Relaxed structures from a DFT study of interstitial H near the interface of h-BN on monolayer MoS2

They can include metastable forms and reference structures, such as a clean host or a free molecule. Learned potentials proposed many of the starting structures, and made any amorphous part.

A periodic cell (B126HMo26N126S52, charge +1), relaxed in r2SCAN+rVV10:
331
Lattice="11.4384 0 0 0 19.8119 0 0 0 16.3476" pbc="T T T"
S 1.421 0.198 1.502
S 9.777 0.962 1.502
S 6.699 1.724 1.504
S 3.621 2.486 1.503
S 0.54 3.249 1.502
S 8.898 4.012 1.504
S 5.821 4.773 1.506
S 2.743 5.535 1.506
S 11.1 6.298 1.507
S 8.019 7.061 1.508
S 4.943 7.821 1.509
S 1.865 8.584 1.51
S 10.221 9.347 1.51
S 7.141 10.105 1.51
S 4.064 10.866 1.511
S 0.984 11.629 1.511
S 9.341 12.388 1.511
S 6.261 13.147 1.511
S 3.181 13.91 1.51
S 0.102 14.671 1.509
S 8.46 15.432 1.508
S 5.379 16.195 1.508
S 2.3 16.957 1.505
S 10.659 17.719 1.504
S 7.579 18.484 1.504
S 4.5 19.247 1.504
Mo 8.017 0.451 3.059
Mo 4.938 1.214 3.059
Mo 1.86 1.98 3.057
Mo 10.22 2.741 3.058
Mo 7.139 3.501 3.06
Mo 4.061 4.263 3.061
Mo 0.982 5.026 3.062
Mo 9.339 5.789 3.062
Mo 6.261 6.55 3.064
Mo 3.184 7.312 3.065
Mo 0.103 8.075 3.065
Mo 8.461 8.837 3.066
Mo 5.383 9.597 3.067
Mo 2.305 10.359 3.067
Mo 10.662 11.121 3.067
Mo 7.581 11.881 3.068
Mo 4.502 12.642 3.068
Mo 1.422 13.405 3.067
Mo 9.781 14.166 3.066
Mo 6.7 14.926 3.066
Mo 3.62 15.69 3.065
Mo 0.543 16.451 3.061
Mo 8.897 17.214 3.061
Mo 5.819 17.976 3.062
Mo 2.741 18.736 3.058
Mo 11.098 19.501 3.052
S 1.423 0.2 4.605
S 9.777 0.963 4.608
S 6.697 1.723 4.614
S 3.62 2.485 4.614
S 0.54 3.247 4.614
S 8.898 4.01 4.615
S 5.821 4.77 4.617
S 2.743 5.531 4.618
S 11.099 6.295 4.619
S 8.019 7.058 4.62
S 4.943 7.818 4.621
S 1.865 8.581 4.622
S 10.221 9.345 4.622
S 7.141 10.104 4.623
S 4.064 10.865 4.624
S 0.984 11.629 4.623
S 9.342 12.389 4.623
S 6.261 13.148 4.623
S 3.181 13.912 4.622
S 0.102 14.675 4.62
S 8.46 15.435 4.62
S 5.379 16.198 4.62
S 2.299 16.961 4.617
S 10.659 17.721 4.611
S 7.579 18.486 4.616
S 4.499 19.249 4.615
H 11.264 19.581 6.56
N 11.263 19.583 7.603
B 2.558 0.719 7.943
B 0.111 1.252 7.875
N 1.462 1.665 7.934
B 9.08 1.666 7.943
N 10.45 2.136 7.943
N 5.547 3.073 7.946
B 5.821 4.493 7.948
N 6.368 7.321 7.94
B 6.64 8.737 7.932
B 4.188 9.208 7.948
N 8.002 9.208 7.946
N 5.55 9.679 7.918
B 8.274 10.623 7.942
B 5.823 11.094 7.929
B 3.372 11.564 7.949
N 7.185 11.567 7.934
N 4.733 12.038 7.945
N 11.269 12.983 7.945
N 0.648 17.223 7.943
B 0.965 18.598 7.881
B 9.842 19.091 7.895
B 4.999 0.241 8.003
N 8.809 0.242 7.957
N 6.359 0.714 7.997
N 3.909 1.186 7.964
B 6.633 2.131 7.959
B 4.186 2.607 7.959
N 8 2.601 7.95
B 1.74 3.094 7.986
N 3.098 3.55 7.98
B 10.724 3.566 8
N 0.647 4.023 8.02
B 8.272 4.024 7.968
N 9.634 4.494 8.009
B 3.371 4.97 7.992
N 7.184 4.961 7.954
B 0.921 5.444 8.045
N 4.732 5.435 7.961
N 2.281 5.909 8.032
B 9.908 5.913 8.029
B 7.457 6.38 7.964
N 8.818 6.85 8.001
B 5.005 6.852 7.956
B 2.554 7.325 8.017
B 0.103 7.797 8.045
N 3.915 7.793 7.973
N 1.464 8.266 8.034
B 9.091 8.267 7.991
N 10.452 8.737 8.019
B 1.737 9.68 7.992
N 3.098 10.15 7.957
B 10.725 10.151 7.984
N 0.647 10.623 7.979
N 9.635 11.095 7.954
B 0.92 12.036 7.955
N 2.282 12.508 7.952
B 9.907 12.509 7.952
B 7.455 12.98 7.971
B 5.006 13.449 7.988
N 8.818 13.455 7.97
B 2.557 13.918 7.975
N 6.366 13.924 8.01
B 0.104 14.392 7.955
N 3.917 14.394 8.008
N 1.466 14.865 7.971
B 9.086 14.865 7.993
B 6.635 15.334 8.049
N 10.451 15.343 7.965
B 4.191 15.803 8.041
N 7.998 15.81 8.045
B 1.746 16.268 7.986
B 10.72 16.745 7.955
N 3.099 16.751 8.024
B 8.256 17.217 8.039
N 9.628 17.697 7.975
B 3.38 18.158 8.017
N 4.73 18.638 8.044
N 2.281 19.109 7.951
B 7.436 19.579 8.014
N 11.269 6.38 8.061
N 5.548 16.28 8.074
B 5.816 17.691 8.067
N 7.178 18.168 8.057
N 5.008 0.247 11.245
B 8.819 0.248 11.235
N 2.557 0.718 11.231
B 6.369 0.719 11.248
N 0.105 1.189 11.214
B 3.92 1.191 11.245
B 1.469 1.663 11.233
N 9.093 1.661 11.229
N 6.642 2.133 11.242
B 10.454 2.135 11.232
N 4.191 2.605 11.243
B 8.002 2.607 11.242
N 1.74 3.076 11.236
B 5.552 3.078 11.247
B 3.102 3.55 11.245
N 10.726 3.548 11.236
B 0.65 4.021 11.243
N 8.275 4.02 11.242
N 5.824 4.492 11.245
B 9.636 4.493 11.245
N 3.373 4.963 11.245
B 7.185 4.965 11.246
N 0.922 5.434 11.244
B 4.735 5.436 11.247
B 2.284 5.908 11.247
N 9.909 5.906 11.245
N 7.458 6.378 11.245
B 11.271 6.379 11.248
N 5.007 6.85 11.245
B 8.819 6.851 11.247
N 2.556 7.322 11.246
B 6.368 7.322 11.247
N 0.105 7.793 11.246
B 3.917 7.794 11.247
B 1.466 8.265 11.248
N 9.092 8.265 11.246
N 6.641 8.737 11.246
B 10.454 8.737 11.248
N 4.19 9.209 11.247
B 8.003 9.208 11.248
N 1.739 9.68 11.247
B 5.551 9.68 11.248
B 3.1 10.152 11.249
N 10.726 10.152 11.247
B 0.649 10.623 11.249
N 8.275 10.623 11.248
N 5.824 11.095 11.249
B 9.637 11.094 11.249
N 3.373 11.567 11.25
N 0.922 12.039 11.249
N 9.909 12.51 11.249
N 0.105 14.397 11.247
N 9.093 14.869 11.247
B 10.454 15.338 11.247
N 1.739 16.284 11.242
B 3.102 16.755 11.25
N 10.727 16.756 11.233
B 0.65 17.225 11.237
N 8.276 17.228 11.241
B 9.637 17.697 11.237
N 3.374 18.172 11.242
B 7.186 18.171 11.249
N 0.922 18.643 11.217
B 2.286 19.115 11.237
N 9.91 19.115 11.216
N 7.459 19.587 11.239
B 11.272 19.587 11.229
B 7.186 11.566 11.25
B 4.735 12.038 11.252
B 2.283 12.509 11.252
N 7.458 12.982 11.25
B 11.271 12.98 11.251
N 5.007 13.454 11.252
B 8.82 13.452 11.251
N 2.556 13.926 11.251
B 6.369 13.924 11.254
B 3.918 14.396 11.255
B 1.467 14.867 11.25
N 6.642 15.341 11.252
N 4.19 15.813 11.252
B 8.003 15.811 11.251
B 5.552 16.283 11.256
N 5.825 17.7 11.25
B 4.736 18.643 11.251
N 11.273 6.38 14.43
B 0.107 7.795 14.446
N 5.554 16.285 14.433
B 5.826 17.699 14.443
N 7.187 18.172 14.449
B 5.009 0.246 14.498
N 8.821 0.247 14.519
B 2.558 0.719 14.537
N 6.37 0.718 14.503
B 0.107 1.191 14.548
N 3.92 1.19 14.527
N 1.469 1.663 14.544
B 9.094 1.662 14.532
B 6.643 2.133 14.531
N 10.456 2.135 14.534
B 4.191 2.606 14.533
N 8.005 2.606 14.533
B 1.741 3.079 14.514
N 5.553 3.077 14.542
N 3.102 3.55 14.516
B 10.729 3.551 14.499
N 0.652 4.022 14.478
B 8.278 4.022 14.521
B 5.826 4.493 14.539
N 9.64 4.493 14.486
B 3.374 4.966 14.501
N 7.189 4.964 14.532
B 0.924 5.437 14.45
N 4.736 5.436 14.526
N 2.285 5.908 14.458
B 9.912 5.908 14.464
B 7.461 6.38 14.524
B 5.008 6.852 14.532
N 8.823 6.851 14.488
B 2.557 7.324 14.472
N 6.371 7.322 14.547
N 3.918 7.795 14.515
N 1.468 8.266 14.455
B 9.095 8.266 14.499
N 10.456 8.737 14.47
B 4.191 9.21 14.542
N 8.006 9.209 14.544
B 1.74 9.68 14.499
N 3.102 10.153 14.534
B 10.728 10.152 14.507
N 0.651 10.624 14.513
B 8.278 10.625 14.55
N 9.639 11.096 14.538
B 3.375 11.568 14.546
B 0.924 12.039 14.54
N 2.286 12.512 14.545
B 9.911 12.512 14.542
B 7.46 12.984 14.526
N 11.273 12.983 14.55
B 5.01 13.456 14.512
N 8.822 13.456 14.525
B 2.559 13.927 14.529
N 6.371 13.928 14.491
B 0.107 14.398 14.543
N 3.921 14.399 14.496
N 1.47 14.87 14.535
B 9.093 14.871 14.505
B 6.643 15.342 14.457
N 10.455 15.343 14.526
B 4.193 15.813 14.468
N 8.005 15.814 14.46
B 1.742 16.285 14.522
N 3.104 16.756 14.485
B 10.728 16.757 14.526
N 0.652 17.228 14.538
B 8.276 17.228 14.468
N 9.638 17.701 14.505
B 3.376 18.171 14.493
B 0.924 18.643 14.545
N 4.737 18.643 14.464
N 2.286 19.115 14.531
B 9.91 19.115 14.529
B 7.459 19.586 14.49
B 6.644 8.738 14.558
N 5.553 9.681 14.573
B 5.826 11.097 14.564
N 7.188 11.569 14.56
N 4.737 12.041 14.551
N 11.273 19.587 14.555

A periodic cell (B126HMo26N126S52, charge -1), relaxed in r2SCAN+rVV10:
331
Lattice="11.4384 0 0 0 19.8119 0 0 0 16.3476" pbc="T T T"
S 5.085 0.319 1.504
S 1.999 1.086 1.545
S 10.404 1.853 1.542
S 7.262 2.634 1.466
S 4.203 3.378 1.514
S 9.509 4.879 1.548
S 6.415 5.658 1.524
S 3.333 6.418 1.526
S 0.25 7.173 1.536
S 8.617 7.927 1.539
S 5.532 8.697 1.532
S 2.446 9.461 1.534
S 10.806 10.22 1.535
S 7.731 10.979 1.534
S 4.648 11.744 1.532
S 1.564 12.512 1.533
S 9.927 13.269 1.532
S 6.85 14.027 1.526
S 3.766 14.795 1.529
S 0.686 15.567 1.535
S 9.053 16.314 1.522
S 5.964 17.069 1.512
S 2.884 17.843 1.526
S 11.255 18.624 1.545
S 8.159 19.329 1.464
S 1.125 4.125 1.55
Mo 8.578 1.325 2.939
Mo 6.414 18.855 3.049
Mo 0.256 0.602 3.139
Mo 5.534 2.104 3.052
Mo 2.47 2.866 3.091
Mo 10.832 3.598 3.142
Mo 7.726 4.37 3.07
Mo 4.656 5.148 3.078
Mo 1.583 5.915 3.087
Mo 9.938 6.662 3.097
Mo 6.85 7.429 3.087
Mo 3.773 8.192 3.087
Mo 0.689 8.952 3.09
Mo 9.049 9.711 3.09
Mo 5.969 10.475 3.088
Mo 2.887 11.24 3.088
Mo 11.245 12.001 3.089
Mo 8.168 12.761 3.086
Mo 5.089 13.525 3.084
Mo 2.006 14.291 3.087
Mo 10.364 15.048 3.085
Mo 7.29 15.809 3.074
Mo 4.21 16.574 3.078
Mo 1.132 17.343 3.091
Mo 9.476 18.104 3.067
Mo 3.343 19.621 3.071
S 5.112 0.322 4.61
S 2.055 1.081 4.649
S 7.33 2.568 4.591
S 4.239 3.367 4.635
S 6.417 5.64 4.632
S 3.344 6.415 4.643
S 0.258 7.175 4.649
S 8.61 7.932 4.645
S 5.531 8.695 4.644
S 2.449 9.46 4.643
S 10.806 10.222 4.645
S 7.729 10.983 4.643
S 4.649 11.748 4.642
S 1.566 12.513 4.643
S 9.925 13.273 4.643
S 6.851 14.038 4.637
S 3.771 14.802 4.638
S 0.686 15.562 4.641
S 9.043 16.331 4.629
S 5.978 17.093 4.624
S 2.9 17.85 4.637
S 11.236 18.596 4.646
S 8.181 19.417 4.59
S 1.169 4.144 4.656
S 9.475 4.89 4.651
S 10.556 1.895 4.877
H 0.203 2.211 5.72
N 4.559 5.158 7.946
B 8.915 14.593 7.944
N 10.278 15.065 7.934
B 2.38 0.442 8.015
N 6.194 0.441 7.989
N 3.741 0.913 7.982
B 6.467 1.856 8.002
B 4.014 2.328 7.978
N 5.376 2.799 7.975
N 2.923 3.271 7.995
B 8.099 3.742 8.037
B 5.649 4.214 7.964
B 3.196 4.686 7.967
N 7.01 4.685 7.989
B 0.745 5.158 8.016
N 2.107 5.63 7.978
B 9.732 5.628 8.012
B 7.282 6.101 7.973
N 11.094 6.101 8.001
B 4.831 6.574 7.959
N 8.644 6.573 7.981
B 2.38 7.046 7.975
N 6.193 7.046 7.966
N 3.742 7.518 7.981
B 11.367 7.516 7.974
N 1.291 7.989 7.983
B 8.915 7.988 7.966
B 6.464 8.461 7.99
N 10.278 8.46 7.962
B 4.014 8.933 8.019
N 7.826 8.933 7.98
B 1.564 9.404 8.004
N 5.375 9.405 8.033
N 2.925 9.876 8.044
B 10.55 9.876 7.967
N 0.474 10.347 7.993
B 8.098 10.348 7.987
B 5.647 10.82 8.048
N 9.46 10.819 7.967
N 7.008 11.291 8.024
B 0.747 11.762 7.999
N 2.108 12.234 8.042
B 9.733 12.234 7.96
B 7.28 12.706 8.001
N 11.095 12.705 7.966
B 4.83 13.177 8.046
N 8.642 13.178 7.962
B 2.38 13.649 8.018
N 6.191 13.649 8.02
N 3.741 14.12 8.033
B 11.367 14.121 7.955
N 1.291 14.592 7.978
B 6.464 15.064 7.977
B 4.013 15.535 7.988
N 7.826 15.537 7.95
B 1.563 16.008 7.967
N 5.375 16.007 7.973
N 2.924 16.479 7.97
B 10.55 16.481 7.954
N 0.473 16.953 7.968
B 8.099 16.953 7.958
B 5.648 17.423 7.955
N 9.461 17.425 7.976
B 3.197 17.895 7.963
N 7.01 17.895 7.967
B 0.745 18.368 8.004
N 4.559 18.367 7.954
N 2.107 18.839 7.994
B 9.733 18.84 8.029
B 7.284 19.311 7.997
B 4.832 19.782 7.965
B 11.367 0.913 8.104
N 1.291 1.385 8.083
B 8.916 1.384 8.083
N 10.278 1.857 8.134
N 7.827 2.327 8.057
B 1.563 2.8 8.055
B 10.549 3.272 8.104
N 0.473 3.743 8.078
N 9.46 4.214 8.068
B 3.197 11.291 8.058
N 4.558 11.763 8.077
N 11.095 19.311 8.061
N 8.644 19.782 8.052
N 2.37 0.442 11.274
B 6.183 0.443 11.262
B 3.732 0.914 11.27
N 11.358 0.914 11.279
B 1.281 1.386 11.28
N 8.906 1.386 11.271
N 6.455 1.858 11.264
B 10.268 1.858 11.278
N 4.004 2.329 11.271
B 7.817 2.329 11.269
N 1.553 2.801 11.282
B 5.366 2.801 11.267
B 2.915 3.273 11.276
N 10.54 3.273 11.28
B 0.464 3.745 11.282
N 8.089 3.745 11.27
N 5.638 4.216 11.267
B 9.451 4.216 11.276
N 3.187 4.688 11.274
B 7 4.688 11.268
N 0.736 5.16 11.279
B 4.549 5.16 11.269
B 2.098 5.631 11.275
N 9.723 5.632 11.274
N 7.272 6.103 11.267
B 11.085 6.103 11.275
N 4.821 6.575 11.267
B 8.634 6.575 11.27
N 2.37 7.047 11.27
B 6.183 7.046 11.266
B 3.732 7.518 11.267
N 11.357 7.519 11.271
B 1.281 7.99 11.269
N 8.906 7.99 11.267
N 6.455 8.461 11.264
B 10.268 8.462 11.267
N 4.004 8.933 11.264
B 7.817 8.933 11.264
N 1.553 9.405 11.264
B 5.366 9.405 11.263
B 2.915 9.877 11.263
N 10.54 9.877 11.264
B 0.464 10.349 11.263
N 8.089 10.348 11.262
N 5.638 10.82 11.261
B 9.451 10.82 11.262
N 3.187 11.292 11.26
B 7 11.292 11.26
N 0.736 11.764 11.26
B 4.549 11.764 11.259
B 2.098 12.236 11.259
N 9.723 12.235 11.259
N 7.272 12.707 11.258
B 11.085 12.707 11.259
N 4.821 13.179 11.257
B 8.634 13.179 11.258
N 2.37 13.651 11.258
B 6.183 13.651 11.257
B 3.732 14.123 11.257
N 11.357 14.122 11.258
B 1.281 14.594 11.259
N 8.906 14.594 11.257
N 6.455 15.066 11.255
B 10.268 15.066 11.259
N 4.004 15.538 11.257
B 7.817 15.538 11.256
N 1.553 16.009 11.26
B 5.366 16.009 11.256
B 2.915 16.481 11.26
N 10.541 16.481 11.261
B 0.464 16.953 11.264
N 8.089 16.953 11.257
N 5.638 17.424 11.256
B 9.451 17.424 11.261
N 3.187 17.896 11.263
B 7 17.896 11.257
N 0.736 18.367 11.269
B 4.549 18.368 11.26
B 2.098 18.839 11.269
N 9.723 18.839 11.266
N 7.272 19.311 11.26
B 11.085 19.311 11.272
N 4.821 19.783 11.263
B 8.634 19.783 11.266
N 10.26 1.858 14.446
N 4.541 11.764 14.442
B 2.361 0.444 14.539
N 6.176 0.443 14.518
B 11.349 0.916 14.479
N 1.272 1.387 14.502
B 8.899 1.386 14.456
B 6.449 1.858 14.513
N 7.81 2.329 14.467
B 1.544 2.801 14.525
N 5.359 2.801 14.547
B 10.532 3.272 14.48
N 0.454 3.745 14.507
B 8.082 3.743 14.499
N 9.443 4.216 14.49
N 6.993 4.687 14.538
B 0.727 5.159 14.548
B 9.715 5.63 14.538
N 3.724 7.52 14.549
B 6.447 8.463 14.536
B 3.997 8.934 14.507
N 7.809 8.934 14.548
B 1.546 9.405 14.524
N 5.358 9.406 14.492
N 2.908 9.877 14.481
N 0.457 10.349 14.532
B 8.08 10.35 14.539
B 5.63 10.821 14.474
B 3.18 11.292 14.462
N 6.991 11.293 14.498
B 0.729 11.764 14.522
N 2.09 12.235 14.477
B 7.263 12.708 14.516
B 4.813 13.179 14.468
B 2.362 13.65 14.497
N 6.174 13.65 14.493
N 3.723 14.122 14.479
N 1.273 14.593 14.539
B 6.446 15.066 14.53
B 3.996 15.537 14.522
N 5.357 16.009 14.531
N 2.907 16.48 14.546
B 8.082 16.954 14.549
B 5.631 17.425 14.548
N 9.444 17.426 14.541
N 6.993 17.897 14.533
B 0.727 18.37 14.537
N 2.089 18.841 14.546
B 9.716 18.841 14.5
B 7.266 19.312 14.509
N 11.077 19.313 14.492
N 8.627 19.784 14.466
N 3.724 0.915 14.553
B 3.996 2.33 14.559
N 2.906 3.273 14.56
B 5.631 4.215 14.561
B 3.179 4.688 14.579
N 4.541 5.16 14.585
N 2.089 5.632 14.573
B 7.264 6.102 14.557
N 11.076 6.103 14.552
B 4.814 6.575 14.569
N 8.626 6.574 14.556
B 2.362 7.047 14.564
N 6.175 7.048 14.559
B 11.35 7.518 14.566
N 1.274 7.991 14.553
B 8.898 7.99 14.567
N 10.26 8.462 14.571
B 10.533 9.877 14.56
N 9.443 10.821 14.557
B 9.715 12.236 14.56
N 11.078 12.707 14.553
N 8.625 13.179 14.556
B 11.35 14.122 14.562
B 8.898 14.595 14.57
N 10.26 15.066 14.582
N 7.808 15.538 14.558
B 1.545 16.009 14.553
B 10.533 16.483 14.566
N 0.456 16.953 14.558
B 3.179 17.897 14.559
N 4.541 18.368 14.558
B 4.814 19.784 14.551

A periodic cell (B126HMo26N126S52, charge -1), relaxed in r2SCAN+rVV10:
331
Lattice="11.4384 0 0 0 19.8119 0 0 0 16.3476" pbc="T T T"
S 10.257 0.525 1.518
S 7.192 1.285 1.519
S 4.105 2.05 1.519
S 1.024 2.808 1.524
S 9.382 3.561 1.52
S 6.304 4.33 1.528
S 3.225 5.092 1.53
S 0.148 5.851 1.524
S 8.498 6.615 1.525
S 5.419 7.377 1.533
S 2.344 8.139 1.533
S 10.703 8.901 1.532
S 7.618 9.664 1.534
S 4.539 10.425 1.536
S 1.464 11.186 1.534
S 9.821 11.949 1.534
S 6.74 12.709 1.535
S 3.661 13.468 1.533
S 0.581 14.231 1.531
S 8.94 14.995 1.532
S 5.864 15.754 1.53
S 2.782 16.515 1.525
S 11.137 17.279 1.52
S 8.063 18.044 1.526
S 4.987 18.804 1.518
S 1.905 19.573 1.516
Mo 8.505 0.017 3.084
Mo 5.428 0.775 3.064
Mo 2.345 1.536 3.075
Mo 10.699 2.296 3.084
Mo 7.628 3.055 3.086
Mo 4.545 3.82 3.083
Mo 1.464 4.582 3.082
Mo 9.822 5.34 3.069
Mo 6.743 6.106 3.085
Mo 3.662 6.868 3.088
Mo 0.584 7.628 3.085
Mo 8.941 8.391 3.085
Mo 5.859 9.154 3.09
Mo 2.781 9.916 3.091
Mo 11.142 10.678 3.089
Mo 8.06 11.44 3.09
Mo 4.98 12.201 3.091
Mo 1.901 12.964 3.089
Mo 10.261 13.727 3.088
Mo 7.181 14.487 3.088
Mo 4.102 15.249 3.084
Mo 1.021 16.013 3.08
Mo 9.382 16.776 3.082
Mo 6.303 17.538 3.081
Mo 3.224 18.3 3.073
Mo 0.141 19.064 3.063
S 10.257 0.526 4.64
S 7.192 1.283 4.641
S 4.11 2.039 4.633
S 1.027 2.803 4.637
S 9.382 3.555 4.643
S 6.304 4.326 4.641
S 3.223 5.086 4.641
S 0.139 5.844 4.638
S 8.506 6.605 4.639
S 5.421 7.373 4.644
S 2.341 8.134 4.645
S 10.702 8.896 4.641
S 7.621 9.66 4.645
S 4.539 10.424 4.647
S 1.463 11.187 4.646
S 9.822 11.951 4.645
S 6.741 12.711 4.646
S 3.66 13.473 4.644
S 0.582 14.239 4.642
S 8.942 15.001 4.642
S 5.862 15.761 4.64
S 2.781 16.525 4.635
S 11.141 17.293 4.634
S 8.062 18.047 4.638
S 4.985 18.815 4.632
S 1.899 19.571 4.628
H 8.943 1.795 6.142
B 8.944 1.796 7.464
N 8.667 0.361 7.84
N 10.324 2.274 7.84
N 7.84 2.753 7.84
N 6.219 0.852 7.929
B 11.389 1.336 7.924
B 6.502 2.276 7.918
B 10.579 3.671 7.916
B 8.12 4.144 7.925
N 9.488 4.628 7.927
N 2.948 10.287 7.948
B 3.221 11.701 7.943
N 4.583 12.173 7.947
N 2.131 12.645 7.946
B 9.749 19.254 7.915
B 7.322 19.721 7.924
N 11.123 19.72 7.926
B 4.865 0.384 8.003
B 2.408 0.855 8.028
N 3.771 1.325 8.023
N 1.323 1.797 8.005
B 4.043 2.741 8
B 1.591 3.212 7.99
N 5.399 3.215 7.986
N 2.953 3.686 7.992
N 0.505 4.158 7.983
B 5.675 4.627 7.99
B 3.224 5.099 7.982
N 7.034 5.103 8.005
B 0.771 5.568 7.993
N 4.584 5.574 7.988
N 2.134 6.045 7.983
B 9.757 6.033 8.002
B 7.308 6.511 8.034
N 11.12 6.514 8.017
B 4.857 6.985 7.997
B 2.405 7.457 7.982
N 6.218 7.459 8.034
N 3.767 7.93 7.977
B 11.39 7.925 8.026
N 1.314 8.401 7.997
B 6.491 8.87 8.032
B 4.039 9.343 7.969
B 1.586 9.813 7.976
N 5.401 9.815 7.992
B 10.574 10.284 8.026
N 0.496 10.757 7.988
B 8.124 10.755 8.031
B 5.673 11.229 7.977
N 9.485 11.228 8.025
N 7.034 11.699 7.997
B 0.769 12.172 7.965
B 9.757 12.642 7.986
B 7.306 13.115 7.977
N 11.119 13.115 7.97
B 4.855 13.589 7.966
N 8.668 13.585 7.973
B 2.404 14.062 7.973
N 6.217 14.058 7.973
N 3.766 14.532 7.987
B 11.393 14.532 7.975
N 1.316 15.004 7.993
B 8.941 15.002 7.971
B 6.489 15.476 7.992
N 10.304 15.472 7.976
B 4.039 15.95 8.025
N 7.851 15.943 7.981
B 1.588 16.423 8.022
N 5.4 16.417 8.029
B 10.575 16.892 7.988
N 0.5 17.362 8.012
B 8.125 17.362 7.985
B 5.675 17.836 8.031
N 9.487 17.827 7.979
N 7.034 18.3 8.003
B 0.768 18.784 7.998
N 4.585 18.778 8.05
N 2.135 19.25 8.044
N 8.67 6.985 8.052
B 8.941 8.396 8.064
N 10.302 8.871 8.058
N 7.852 9.342 8.064
N 2.951 16.891 8.053
B 3.224 18.31 8.055
N 4.856 0.381 11.242
B 8.669 0.383 11.216
N 2.405 0.852 11.244
B 6.219 0.853 11.229
B 3.767 1.324 11.242
N 11.392 1.324 11.228
B 1.315 1.795 11.235
N 8.941 1.796 11.224
N 6.49 2.268 11.231
B 10.302 2.267 11.216
N 4.039 2.739 11.249
B 7.853 2.738 11.218
N 1.588 3.211 11.247
B 5.402 3.21 11.24
N 10.576 3.683 11.231
B 0.498 4.153 11.24
N 8.125 4.154 11.232
B 9.486 4.625 11.231
B 7.036 5.096 11.241
N 9.759 6.041 11.246
N 10.576 16.891 11.249
B 0.499 17.364 11.245
N 8.125 17.363 11.247
N 5.674 17.834 11.249
B 9.486 17.836 11.238
N 3.222 18.306 11.248
B 7.036 18.308 11.238
N 0.771 18.777 11.24
B 4.584 18.779 11.243
B 2.132 19.25 11.241
N 9.758 19.249 11.228
N 7.308 19.721 11.229
B 11.119 19.722 11.226
B 2.95 3.682 11.251
N 5.673 4.626 11.251
N 3.222 5.098 11.26
N 0.772 5.57 11.253
B 4.585 5.568 11.257
B 2.133 6.04 11.258
N 7.308 6.513 11.254
B 11.12 6.512 11.25
N 4.857 6.985 11.264
B 8.67 6.984 11.25
N 2.406 7.457 11.264
B 6.219 7.455 11.259
B 3.768 7.927 11.264
N 11.393 7.929 11.259
B 1.316 8.399 11.261
N 8.942 8.4 11.258
N 6.491 8.872 11.264
B 10.304 8.871 11.258
N 4.04 9.344 11.266
B 7.853 9.343 11.261
N 1.589 9.816 11.264
B 5.402 9.815 11.264
B 2.951 10.287 11.264
N 10.577 10.287 11.262
B 0.5 10.759 11.262
N 8.125 10.759 11.264
N 5.674 11.231 11.265
B 9.487 11.231 11.262
N 3.223 11.702 11.265
B 7.036 11.702 11.264
N 0.772 12.174 11.264
B 4.585 12.174 11.264
B 2.134 12.646 11.263
N 9.759 12.646 11.264
N 7.308 13.118 11.264
B 11.121 13.118 11.262
N 4.857 13.589 11.264
B 8.67 13.59 11.262
N 2.406 14.061 11.262
B 6.219 14.062 11.262
B 3.768 14.533 11.26
N 11.393 14.533 11.261
B 1.316 15.005 11.258
N 8.942 15.004 11.26
N 6.491 15.476 11.26
B 10.304 15.477 11.255
N 4.04 15.947 11.258
B 7.853 15.949 11.255
N 1.589 16.419 11.254
B 5.402 16.42 11.254
B 2.95 16.892 11.251
B 3.222 18.306 14.441
N 4.583 18.778 14.447
N 2.133 19.249 14.444
B 4.856 0.381 14.478
B 2.405 0.852 14.476
N 6.217 0.852 14.516
N 3.766 1.323 14.482
B 11.393 1.324 14.527
N 1.316 1.795 14.511
B 6.49 2.267 14.539
B 4.039 2.738 14.525
B 1.588 3.21 14.535
N 5.401 3.211 14.54
N 2.95 3.682 14.544
B 10.575 3.683 14.54
N 0.499 4.155 14.541
B 8.125 4.155 14.531
B 5.674 4.626 14.539
N 9.486 4.628 14.519
N 7.036 5.099 14.518
B 0.77 5.57 14.53
N 4.585 5.57 14.549
B 9.758 6.042 14.485
B 7.308 6.513 14.486
N 11.12 6.514 14.491
B 4.857 6.984 14.537
N 8.669 6.985 14.454
B 2.405 7.457 14.549
N 6.219 7.456 14.497
B 11.391 7.928 14.491
N 1.315 8.4 14.529
B 8.941 8.399 14.452
B 6.491 8.871 14.496
N 10.302 8.872 14.46
N 7.852 9.343 14.461
N 5.402 9.814 14.538
B 10.574 10.286 14.496
N 0.497 10.758 14.537
B 8.124 10.757 14.495
N 9.485 11.229 14.5
N 7.035 11.701 14.531
B 9.758 12.644 14.54
B 2.405 14.062 14.55
N 3.767 14.534 14.536
B 11.393 14.533 14.548
N 1.317 15.005 14.527
B 6.489 15.477 14.536
B 4.039 15.949 14.492
B 1.589 16.42 14.486
N 5.401 16.42 14.494
N 2.95 16.891 14.454
B 10.577 16.892 14.529
N 0.5 17.362 14.487
B 8.124 17.364 14.539
B 5.672 17.836 14.482
N 9.487 17.834 14.54
N 7.034 18.306 14.515
B 0.772 18.778 14.478
B 9.759 19.25 14.538
B 7.307 19.722 14.528
N 11.121 19.72 14.515
N 8.669 0.381 14.553
B 8.941 1.796 14.556
N 10.304 2.268 14.554
N 7.852 2.74 14.555
B 3.222 5.098 14.554
N 2.132 6.042 14.55
N 3.767 7.928 14.555
B 4.04 9.343 14.561
B 1.587 9.815 14.551
N 2.949 10.286 14.58
B 5.674 11.229 14.552
B 3.222 11.702 14.584
B 0.77 12.173 14.56
N 4.584 12.174 14.58
N 2.132 12.646 14.58
B 7.307 13.117 14.551
N 11.12 13.117 14.555
B 4.856 13.59 14.56
N 8.669 13.588 14.555
N 6.218 14.061 14.556
B 8.941 15.005 14.559
N 10.304 15.476 14.551
N 7.852 15.948 14.55
